Relaxed surfaces of NbTiTe4 (P2/c)

Miller indices refer to the conventional cell with roughly a = 6.8 Å, b = 7.5 Å, c = 6.5 Å, beta = 90.1°. A slab's termination, or an adsorbate's site, needn't be the most stable one. Unless it was free, the lattice is the bulk crystal's, which may come from another functional.

A (100) slab (4 Nb, 16 Te and 4 Ti atoms, net moment 3 μB), relaxed in r2SCAN+D4:
24
Lattice="6.4967 0 0 0 7.5029 0 0 0 25.2142" pbc="T T F"
Te 2.723 0.96 7.391
Te 5.971 6.543 7.391
Te 5.987 2.845 7.46
Te 2.739 4.658 7.46
Nb 4.894 0.829 9.194
Ti 1.65 2.834 9.19
Ti 4.898 4.669 9.19
Nb 1.646 6.674 9.194
Te 3.811 2.843 10.906
Te 0.562 4.66 10.906
Te 0.568 0.961 10.979
Te 3.817 6.542 10.979
Te 2.756 0.961 14.235
Te 6.004 6.542 14.235
Te 6.01 2.843 14.308
Te 2.762 4.66 14.308
Nb 4.927 0.829 16.02
Ti 1.675 2.834 16.024
Ti 4.923 4.669 16.024
Nb 1.679 6.674 16.02
Te 0.602 0.96 17.823
Te 3.834 2.845 17.755
Te 0.585 4.658 17.755
Te 3.85 6.543 17.823
